Relaxed point defects in Sr4Zr4O11 (Pm)

Each is one defect in a periodic cell, named by the atoms that it adds and removes. Nearby atoms may have rearranged, and its site needn't be the most stable one. Unless it was free, the lattice is the bulk crystal's, which may come from another functional.

One interstitial F atom (FO44Sr16Zr16), relaxed in r2SCAN with the lattice free:
77
Lattice="11.6448 0.0193 0.0258 5.841 8.2414 5.8516 5.8137 -8.2044 5.8268" pbc="T T T"
O 4.107 -1.733 1.514
O 1.626 1.709 1.471
O 7.539 1.972 1.576
Zr 5.785 -2.007 2.735
Sr 8.665 -0.05 2.669
Sr 2.948 -3.924 2.838
Zr 11.628 -2.009 2.784
O 11.228 0.044 2.799
Zr 5.814 2.122 2.773
Zr 11.656 2.103 2.781
Sr 3.023 0.148 2.888
O 5.845 0.052 3.175
O 7.493 -2.325 3.955
O 13.321 -1.719 4.017
O 4.114 2.311 3.982
O 10.058 2.408 4.109
O 4.51 5.894 4.346
O 7.039 -5.81 4.442
O 4.514 -2.325 4.373
O 7.063 2.417 4.449
O 10.456 -2.205 4.543
O 12.906 1.851 4.469
O 10.446 5.997 4.501
O 8.742 0.025 5.243
Sr 11.525 0.001 5.549
Sr 11.53 -4.216 5.619
Zr 8.635 -2.03 5.556
Sr 11.57 4.016 5.637
Sr 5.875 -8.018 5.743
Zr 8.715 -6.114 5.686
Zr 14.545 -6.076 5.715
Zr 14.531 -1.991 5.702
O 15.001 0.063 5.709
Sr 5.873 0.202 5.749
Zr 8.722 2.103 5.696
Zr 14.557 2.111 5.71
Zr 8.742 6.237 5.711
Zr 14.557 6.245 5.709
Sr 5.814 -3.982 5.767
Sr 5.823 4.243 5.801
O 8.78 -4.037 6.118
O 10.388 -6.436 6.929
O 16.22 -5.836 6.949
O 7.023 -1.795 6.855
O 12.878 -1.65 6.949
O 10.379 1.824 6.947
O 7.022 6.392 6.871
O 16.222 2.374 6.97
O 12.934 6.586 6.968
O 7.453 1.771 7.305
O 15.767 -2.25 7.384
F 9.913 -1.62 7.377
O 13.351 1.939 7.399
O 15.782 5.957 7.397
O 11.506 -4.011 8.153
O 11.635 4.184 8.191
Sr 14.534 -0.034 8.524
Sr 14.476 4.042 8.527
Sr 14.537 -4.156 8.609
O 17.862 -4.045 8.578
Zr 17.465 -1.991 8.613
O 17.079 0.07 8.649
Zr 11.636 2.135 8.616
Zr 17.473 2.136 8.629
O 17.866 4.184 8.633
Sr 8.79 -3.945 8.664
Zr 11.738 -2.007 8.676
Sr 8.814 0.226 8.775
O 11.613 0.056 9.003
O 13.333 -2.278 9.822
O 9.938 2.352 9.824
O 19.152 -1.709 9.854
O 15.865 2.46 9.929
O 18.735 1.869 10.317
O 14.539 0.074 11.057
Sr 17.354 -0.013 11.402
O 20.831 0.096 11.537
